Relaxed surfaces of CuNiZn2 (Fm-3m)

Miller indices refer to the conventional cell with roughly a = 5.8 Å. A slab's termination, or an adsorbate's site, needn't be the most stable one. Unless it was free, the lattice is the bulk crystal's, which may come from another functional.

A (110) slab (4 Cu, 4 Ni and 8 Zn atoms), relaxed in RPBE:
16
Lattice="4.1869 0 0 0 5.9211 0 0 0 20.4203" pbc="T T F"
Zn 2.093 1.53 6.894
Zn 2.093 4.391 6.894
Cu 0 0 7.19
Ni 0 2.961 7.263
Ni 2.093 0 9.019
Cu 2.093 2.961 9.064
Zn 0 1.482 9.273
Zn 0 4.439 9.273
Zn 2.093 1.479 11.148
Zn 2.093 4.442 11.148
Cu 0 0 11.356
Ni 0 2.961 11.402
Ni 2.093 0 13.157
Cu 2.093 2.961 13.23
Zn 0 1.43 13.526
Zn 0 4.491 13.526

A (110) slab with H added as an adsorbate (8 Cu, 1 H, 8 Ni and 16 Zn atoms), relaxed in RPBE with the first 16 atoms held:
33
Lattice="4.1869 5.9211 0 -4.1869 5.9211 0 0 0 20.4203" pbc="T T F"
Zn -2.093 4.391 5.644
Zn 2.093 4.391 5.644
Zn -2.093 7.451 5.644
Zn 2.093 7.451 5.644
Cu 0 0 5.94
Cu 0 5.921 5.94
Ni 0 2.961 6.013
Ni 0 8.882 6.013
Cu -2.093 2.961 7.814
Cu 2.093 2.961 7.814
Ni -2.093 5.921 7.769
Ni 2.093 5.921 7.769
Zn 0 1.482 8.023
Zn 0 4.439 8.023
Zn 0 7.403 8.023
Zn 0 10.36 8.023
Zn 2.097 4.403 9.916
Zn -2.091 4.485 9.937
Zn -2.09 7.401 9.87
Zn 2.094 7.39 9.915
Cu -0.003 0.012 10.102
Ni -0.014 2.938 10.133
Cu 0.011 5.931 10.099
Ni 0.019 8.861 10.126
Ni 2.072 5.848 11.919
Ni -2.113 6.055 11.981
Cu -2.116 8.836 12.021
Cu 2.066 8.908 11.979
Zn -0.043 4.476 12.234
Zn 0.003 10.408 12.234
Zn -0.103 1.437 12.257
Zn 0.056 7.354 12.267
H -1.866 7.336 12.979

A (110) slab with CH3 added as an adsorbate (1 C, 8 Cu, 3 H, 8 Ni and 16 Zn atoms), relaxed in RPBE with the first 16 atoms held:
36
Lattice="4.1869 5.9211 0 -4.1869 5.9211 0 0 0 20.4203" pbc="T T F"
Zn -2.093 4.391 5.644
Zn 2.093 4.391 5.644
Zn -2.093 7.451 5.644
Zn 2.093 7.451 5.644
Cu 0 0 5.94
Cu 0 5.921 5.94
Ni 0 2.961 6.013
Ni 0 8.882 6.013
Cu -2.093 2.961 7.814
Cu 2.093 2.961 7.814
Ni -2.093 5.921 7.769
Ni 2.093 5.921 7.769
Zn 0 1.482 8.023
Zn 0 4.439 8.023
Zn 0 7.403 8.023
Zn 0 10.36 8.023
Zn 2.089 4.446 9.871
Zn 2.089 7.397 9.872
Zn -2.099 4.487 9.95
Zn -2.099 7.354 9.955
Cu -0.005 5.921 10.096
Cu 4.178 5.921 10.097
Ni -0.005 8.881 10.15
Ni -0.004 2.963 10.15
Ni 2.092 5.922 11.89
Cu 2.092 3.008 11.954
Cu 2.092 8.838 11.952
Zn -0.012 1.445 12.224
Zn 0.015 4.48 12.225
Ni -2.102 5.906 12.231
Zn 0.009 7.36 12.226
Zn -0.016 10.395 12.224
C -2.14 5.867 14.245
H -1.376 5.184 14.639
H -3.113 5.542 14.639
H -1.938 6.877 14.627
